Relaxed point defects in CsScMgTe3 (Cmcm)

Each is one defect in a periodic cell, named by the atoms that it adds and removes. Nearby atoms may have rearranged, and its site needn't be the most stable one. Unless it was free, the lattice is the bulk crystal's, which may come from another functional.

Sc in place of one Te atom (Cs8Mg8Sc9Te23, charge +1, atomic moments summing to 1.4 μB), loosely relaxed in r2SCAN+rVV10:
48
Lattice="6.5514 8.3929 0 4.3676 0 11.4388 10.9191 -8.3929 0" pbc="T T T"
Sc 4.433 -0.085 0.022
Sc 6.565 8.316 0.042
Te 10.903 2.031 0.427
Te 8.699 -6.503 0.501
Te 2.224 1.876 0.476
Te 6.574 1.918 0.587
Cs 10.975 -4.307 2.474
Mg 10.889 0.686 2.697
Cs 6.542 -4.16 2.786
Cs 15.25 -4.152 2.821
Te 4.397 -1.097 2.913
Te 17.466 -1.061 2.911
Mg 2.218 0.576 2.871
Mg 15.297 0.621 2.919
Cs 8.733 4.215 2.94
Te 8.781 -1.106 3.017
Te 13.062 -1.049 2.991
Mg 6.557 0.589 2.966
Sc 10.944 -1.32 5.079
Te 13.111 -6.412 5.231
Te 15.486 2.164 5.185
Te 10.907 1.717 5.28
Te 6.397 2.081 5.255
Sc 17.527 0.012 5.738
Sc 4.326 -0.007 5.774
Sc 8.422 0.158 5.921
Sc 13.427 0.248 5.863
Te 8.721 6.398 6.244
Te 6.516 -2.004 6.289
Te 15.281 -1.944 6.255
Mg 10.935 -0.797 8.168
Cs 13.159 -4.264 8.64
Mg 19.644 -0.67 8.629
Mg 15.295 -0.592 8.629
Te 4.353 0.996 8.638
Te 13.075 1.066 8.642
Te 17.494 1.052 8.597
Cs 6.544 4.117 8.631
Cs 15.279 4.171 8.596
Mg 6.541 -0.664 8.69
Te 8.757 0.997 8.687
Cs 10.884 4.133 8.685
Te 10.967 -1.964 10.813
Te 19.605 -1.999 11.011
Te 15.279 -1.94 10.988
Te 13.114 6.343 11.03
Sc 13.051 0.005 11.367
Sc 17.449 0.01 11.394

Sc in place of one Te atom (Cs8Mg8Sc9Te23, charge +3, atomic moments summing to 1 μB), loosely relaxed in r2SCAN+rVV10:
48
Lattice="6.5514 8.3929 0 4.3676 0 11.4388 10.9191 -8.3929 0" pbc="T T T"
Sc 6.552 8.314 0.031
Sc 4.386 -0.119 0.059
Te 10.883 2.052 0.44
Te 8.693 -6.449 0.522
Te 2.233 1.863 0.452
Te 6.58 1.894 0.572
Cs 11.024 -4.355 2.463
Mg 10.891 0.56 2.615
Cs 4.372 4.201 2.784
Te 4.399 -1.11 2.909
Te 17.467 -1.073 2.91
Mg 2.217 0.574 2.859
Mg 6.549 0.573 2.941
Mg 15.324 0.619 2.88
Cs 13.016 4.174 2.851
Cs 8.755 4.191 2.968
Te 13.083 -1.108 3.137
Te 8.777 -1.21 3.157
Sc 10.95 -1.34 5.025
Te 15.493 2.203 5.149
Te 13.112 -6.398 5.217
Te 6.383 2.096 5.23
Te 10.896 1.543 5.294
Sc 17.567 0.005 5.705
Sc 4.288 -0.019 5.777
Sc 13.555 0.323 5.844
Sc 8.283 0.203 5.918
Te 8.711 6.388 6.238
Te 6.508 -2.013 6.292
Te 15.272 -1.918 6.276
Mg 10.946 -0.591 8.345
Cs 17.44 -4.253 8.645
Cs 8.741 -4.191 8.603
Mg 19.639 -0.663 8.617
Mg 15.33 -0.585 8.648
Te 4.359 0.984 8.619
Te 8.711 0.99 8.647
Te 13.121 1.128 8.593
Te 17.497 1.101 8.555
Cs 13.236 -4.266 8.663
Mg 6.505 -0.709 8.71
Cs 10.829 4.147 8.682
Te 11 -1.968 10.781
Te 19.557 -1.969 11.015
Te 15.281 -1.882 11.037
Te 13.097 6.31 11.04
Sc 13.061 0.054 11.309
Sc 17.483 0.093 11.29

Sc in place of one Te atom (Cs8Mg8Sc9Te23, charge +5), relaxed in r2SCAN+rVV10:
48
Lattice="6.5514 8.3929 0 4.3676 0 11.4388 10.9191 -8.3929 0" pbc="T T T"
Sc 6.497 8.177 0.036
Sc 4.438 -0.048 0.29
Te 10.888 1.955 0.328
Te 2.113 1.785 0.482
Te 15.195 1.796 0.464
Te 6.635 1.917 0.627
Cs 10.855 -4.457 2.377
Mg 10.952 0.444 2.42
Te 8.677 -1.186 2.746
Cs 4.249 4.103 2.661
Cs 13.016 4.135 2.652
Mg 15.19 0.425 2.806
Cs 8.779 4.228 2.812
Te 17.376 -1.226 2.859
Mg 2.079 0.472 2.856
Mg 6.596 0.67 3.043
Te 4.433 -1.047 3.085
Te 12.908 -1.334 3.339
Sc 10.476 -1.237 4.794
Te 12.868 -6.341 5.137
Te 10.974 1.575 5.108
Te 15.407 2.066 5.061
Te 6.205 2.234 5.272
Sc 17.466 -0.133 5.642
Sc 3.966 0.231 5.71
Sc 13.589 0.181 5.823
Te 8.727 6.352 6.147
Te 15.271 -2.04 6.242
Sc 8.465 1.116 6.307
Te 8.535 -1.695 6.726
Te 17.481 0.963 8.433
Te 4.391 0.816 8.53
Te 12.9 0.855 8.493
Mg 19.625 -0.804 8.576
Mg 15.25 -0.675 8.617
Mg 10.51 -0.588 8.613
Cs 11.158 4.403 8.57
Cs 13.143 -4.353 8.701
Cs 17.251 -4.174 8.703
Cs 15.234 3.813 8.783
Mg 6.814 -0.351 8.93
Te 8.817 1.586 8.999
Te 10.854 -2.023 10.879
Te 19.539 -2.103 10.967
Te 15.267 -1.957 11.017
Te 13.238 6.344 11
Sc 17.463 -0.004 11.111
Sc 13.014 -0.052 11.331

Sc in place of one Te atom (Cs8Mg8Sc9Te23, charge -1), loosely relaxed in r2SCAN+rVV10:
48
Lattice="6.5514 8.3929 0 4.3676 0 11.4388 10.9191 -8.3929 0" pbc="T T T"
Sc 10.889 -8.241 0.033
Sc 13.108 0.083 0.003
Sc 8.769 0.125 0.083
Te 2.016 2.189 0.511
Te 8.705 -6.333 0.568
Te 10.921 2.14 0.583
Te 6.569 2.022 0.673
Sc 4.343 -2.033 1.457
Mg 2.639 0.397 2.666
Te 17.595 -1.03 2.836
Cs 15.281 -4.125 2.888
Te 8.681 -0.971 2.863
Te 13.107 -1.005 2.88
Mg 6.007 0.17 2.851
Mg 15.357 0.582 2.875
Mg 10.911 0.656 2.891
Cs 10.931 -4.129 2.956
Cs 6.723 -4.204 3.129
Cs 8.559 4.062 3.116
Te 13.155 -6.525 5.105
Te 6.485 1.85 5.125
Te 15.345 1.932 5.257
Te 10.959 1.98 5.271
Sc 17.547 -0.025 5.648
Sc 4.371 -0.061 5.699
Sc 8.717 -0.013 5.669
Sc 13.118 -0.025 5.731
Te 15.3 -1.994 6.235
Te 8.768 6.329 6.199
Te 6.576 -2.031 6.258
Te 10.934 -1.992 6.272
Te 8.718 1.136 8.455
Cs 13.139 -4.227 8.615
Cs 17.436 -4.215 8.597
Mg 19.664 -0.655 8.558
Mg 6.581 -0.571 8.557
Mg 10.858 -0.575 8.609
Mg 15.305 -0.6 8.587
Te 4.355 1.028 8.573
Te 13.088 1.036 8.625
Te 17.504 1.051 8.574
Cs 15.294 4.14 8.562
Cs 10.944 4.174 8.714
Te 10.912 -1.951 11.001
Te 15.288 -1.889 10.992
Te 19.645 -1.917 10.968
Te 13.116 6.485 10.97
Sc 8.636 0.444 11.338

Sc in place of one Te atom (Cs8Mg8Sc9Te23, charge +2, atomic moments summing to 0.8 μB), relaxed in r2SCAN+rVV10:
48
Lattice="6.5514 8.3929 0 4.3676 0 11.4388 10.9191 -8.3929 0" pbc="T T T"
Sc 4.417 -0.105 0.049
Sc 6.562 8.329 0.035
Te 10.89 2.029 0.403
Te 8.688 -6.46 0.516
Te 2.238 1.881 0.468
Te 6.589 1.914 0.581
Cs 10.988 -4.354 2.465
Mg 10.879 0.649 2.664
Cs 4.383 4.214 2.832
Te 4.404 -1.094 2.922
Te 17.471 -1.063 2.905
Mg 2.222 0.58 2.865
Mg 6.567 0.581 2.947
Mg 15.308 0.619 2.892
Cs 13.032 4.186 2.864
Cs 8.753 4.219 2.957
Te 8.788 -1.168 3.103
Te 13.057 -1.073 3.087
Sc 10.945 -1.383 5.051
Te 13.117 -6.394 5.221
Te 6.4 2.091 5.237
Te 15.479 2.186 5.162
Te 10.89 1.621 5.255
Sc 17.546 0.014 5.72
Sc 4.313 -0.01 5.778
Sc 13.48 0.3 5.883
Sc 8.357 0.188 5.957
Te 8.711 6.395 6.25
Te 6.512 -2.002 6.29
Te 15.285 -1.917 6.265
Mg 10.933 -0.745 8.185
Cs 13.18 -4.247 8.617
Mg 19.647 -0.659 8.63
Mg 15.306 -0.581 8.646
Te 4.358 1.005 8.627
Te 13.076 1.087 8.627
Te 17.495 1.079 8.576
Cs 6.532 4.137 8.631
Cs 10.857 4.143 8.644
Cs 15.291 4.187 8.59
Mg 6.525 -0.676 8.707
Te 8.748 0.992 8.682
Te 10.977 -1.972 10.78
Te 19.587 -1.984 11.02
Te 15.286 -1.938 11.012
Te 13.104 6.33 11.038
Sc 13.052 0.001 11.342
Sc 17.464 0.047 11.335

Sc in place of one Te atom (Cs8Mg8Sc9Te23, charge +4, atomic moments summing to 0.7 μB), relaxed in r2SCAN+rVV10:
48
Lattice="6.5514 8.3929 0 4.3676 0 11.4388 10.9191 -8.3929 0" pbc="T T T"
Sc 6.515 8.209 0.024
Sc 4.406 -0.003 0.224
Te 10.905 1.923 0.349
Te 2.103 1.831 0.493
Te 15.19 1.792 0.481
Te 6.62 1.941 0.579
Cs 10.818 -4.387 2.44
Mg 10.976 0.548 2.543
Cs 4.255 4.128 2.691
Cs 13.054 4.18 2.686
Te 8.681 -1.093 2.769
Mg 15.179 0.414 2.824
Cs 8.781 4.226 2.802
Te 17.393 -1.209 2.855
Mg 2.073 0.511 2.858
Te 4.406 -1.023 3.049
Mg 6.565 0.696 3
Te 12.906 -1.302 3.302
Sc 10.446 -1.121 4.901
Te 15.45 2.058 5.081
Te 12.871 -6.332 5.157
Te 11.051 1.728 5.15
Te 6.23 2.206 5.261
Sc 17.467 -0.14 5.656
Sc 3.989 0.252 5.694
Sc 13.568 0.204 5.782
Te 8.755 6.361 6.148
Te 15.27 -2.037 6.232
Sc 8.529 0.97 6.186
Te 8.473 -1.837 6.743
Te 4.413 0.816 8.529
Te 12.872 0.782 8.492
Te 17.484 0.937 8.469
Mg 19.647 -0.8 8.578
Mg 10.46 -0.659 8.611
Mg 15.243 -0.695 8.612
Cs 11.135 4.331 8.569
Cs 13.133 -4.356 8.71
Cs 17.289 -4.197 8.668
Mg 6.831 -0.453 8.773
Cs 15.207 3.751 8.834
Te 8.782 1.525 8.937
Te 10.836 -2.031 10.91
Te 19.573 -2.109 10.96
Te 15.257 -1.99 11
Te 13.214 6.382 10.974
Sc 17.46 -0.05 11.161
Sc 13.014 -0.067 11.366

Sc in place of one Cs atom (Cs7Mg8Sc9Te24, charge +2), loosely relaxed in r2SCAN+rVV10:
48
Lattice="6.5514 8.3929 0 4.3676 0 11.4388 10.9191 -8.3929 0" pbc="T T T"
Sc 12.953 -0.076 0.023
Sc 8.767 0.117 0.014
Te 10.987 2.074 0.441
Te 6.543 2.099 0.476
Te 8.839 -6.443 0.705
Te 1.959 2.088 0.686
Te 12.768 -1.228 2.839
Mg 2.47 0.366 2.777
Sc 10.872 -6.363 2.859
Cs 6.781 -4.088 2.852
Cs 15.189 -4.103 2.86
Te 4.627 -1.109 2.865
Te 8.774 -0.903 2.859
Te 17.477 -0.943 2.856
Mg 14.954 0.24 2.891
Mg 6.628 0.794 2.866
Mg 10.913 0.804 2.851
Cs 8.779 4.307 2.852
Te 12.945 -6.388 5.001
Te 15.44 1.999 5.016
Te 10.964 2.104 5.239
Te 6.512 2.083 5.268
Sc 4.486 -0.005 5.703
Sc 12.945 0.007 5.731
Sc 8.745 0.127 5.69
Sc 17.488 -0.054 5.845
Te 15.23 -1.887 6.14
Te 6.605 -1.899 6.231
Te 10.843 -1.894 6.211
Te 8.778 6.472 6.174
Cs 13.074 -4.193 8.508
Te 13.12 1.147 8.507
Cs 8.765 -4.167 8.567
Cs 17.435 -4.155 8.573
Mg 15.239 -0.578 8.56
Mg 19.651 -0.62 8.584
Mg 6.603 -0.529 8.591
Mg 10.921 -0.505 8.561
Te 4.345 1.083 8.563
Te 17.477 1.064 8.587
Te 8.737 1.178 8.643
Cs 10.961 4.256 8.605
Te 15.201 -1.955 10.917
Te 10.985 -1.894 10.922
Te 6.618 -1.85 11
Te 19.63 -1.936 10.984
Sc 10.908 8.356 11.316
Sc 8.914 0.031 11.399

Sc in place of one Cs atom (Cs7Mg8Sc9Te24, charge +1, atomic moments summing to 0.7 μB), loosely relaxed in r2SCAN+rVV10:
48
Lattice="6.5514 8.3929 0 4.3676 0 11.4388 10.9191 -8.3929 0" pbc="T T T"
Sc 10.904 -8.347 0.036
Sc 12.995 -0.06 0.002
Sc 8.756 0.108 0.004
Te 10.97 2.062 0.444
Te 6.548 2.09 0.476
Te 8.744 -6.402 0.654
Te 2.111 2.07 0.655
Sc 10.889 -6.345 2.716
Te 12.798 -1.225 2.841
Mg 2.459 0.371 2.815
Mg 10.917 0.781 2.846
Cs 8.778 4.288 2.841
Cs 6.762 -4.096 2.866
Cs 15.204 -4.113 2.861
Te 4.611 -1.113 2.872
Te 17.472 -0.968 2.888
Te 8.776 -0.917 2.856
Mg 14.963 0.282 2.851
Mg 6.621 0.774 2.859
Te 12.956 -6.372 5.007
Te 15.432 1.994 4.992
Te 10.967 2.099 5.228
Te 6.524 2.085 5.25
Sc 4.446 0.034 5.733
Sc 12.988 0.008 5.715
Sc 8.745 0.115 5.698
Sc 17.485 -0.06 5.789
Te 6.588 -1.886 6.235
Te 10.864 -1.903 6.218
Te 15.233 -1.926 6.176
Te 8.779 6.457 6.205
Cs 13.072 -4.194 8.535
Te 13.118 1.147 8.512
Cs 8.769 -4.166 8.561
Cs 17.431 -4.162 8.59
Mg 15.241 -0.576 8.562
Mg 19.677 -0.607 8.603
Mg 6.568 -0.529 8.612
Mg 10.917 -0.506 8.564
Te 17.476 1.049 8.575
Te 4.346 1.112 8.568
Te 8.729 1.167 8.626
Cs 10.955 4.257 8.615
Te 10.967 -1.891 10.921
Te 15.215 -1.946 10.92
Te 19.619 -1.948 10.973
Te 13.163 6.512 10.987
Sc 8.846 0.038 11.411

Sc in place of one Mg atom (Cs8Mg7Sc9Te24, charge +1), loosely relaxed in r2SCAN+rVV10:
48
Lattice="6.5514 8.3929 0 4.3676 0 11.4388 10.9191 -8.3929 0" pbc="T T T"
Sc 4.354 0.002 0.009
Te 8.739 -6.397 0.467
Te 2.189 1.984 0.476
Te 6.553 1.98 0.461
Te 10.917 1.97 0.511
Cs 10.933 -4.17 2.859
Cs 6.561 -4.142 2.86
Te 8.668 -1.068 2.856
Te 13.19 -1.072 2.858
Te 4.376 -1.025 2.855
Te 17.467 -1.019 2.854
Sc 10.928 0.514 2.851
Mg 2.189 0.64 2.854
Mg 6.527 0.683 2.859
Mg 15.32 0.691 2.855
Cs 4.388 4.221 2.856
Cs 8.707 4.279 2.858
Te 13.111 -6.411 5.234
Te 6.561 1.988 5.248
Te 10.928 1.966 5.198
Te 15.298 1.986 5.253
Sc 4.357 0.01 5.719
Sc 17.493 0.003 5.702
Sc 8.67 -0.015 5.789
Sc 13.176 -0.023 5.775
Te 6.542 -1.988 6.193
Te 10.92 -1.954 6.187
Te 15.297 -1.987 6.196
Te 8.732 6.416 6.197
Cs 13.114 -4.237 8.565
Mg 6.544 -0.643 8.579
Mg 10.91 -0.645 8.577
Mg 15.305 -0.646 8.578
Mg 19.667 -0.643 8.572
Te 4.37 1.036 8.574
Te 8.735 1.04 8.57
Te 13.107 1.038 8.577
Te 17.479 1.042 8.581
Cs 6.55 4.152 8.587
Cs 10.919 4.156 8.57
Cs 15.292 4.16 8.569
Te 10.917 -1.991 10.954
Te 15.289 -1.955 10.97
Te 19.67 -1.985 10.958
Te 13.11 6.411 10.953
Sc 4.387 0.012 11.43
Sc 13.041 -0.025 11.378
Sc 17.548 -0.012 11.364
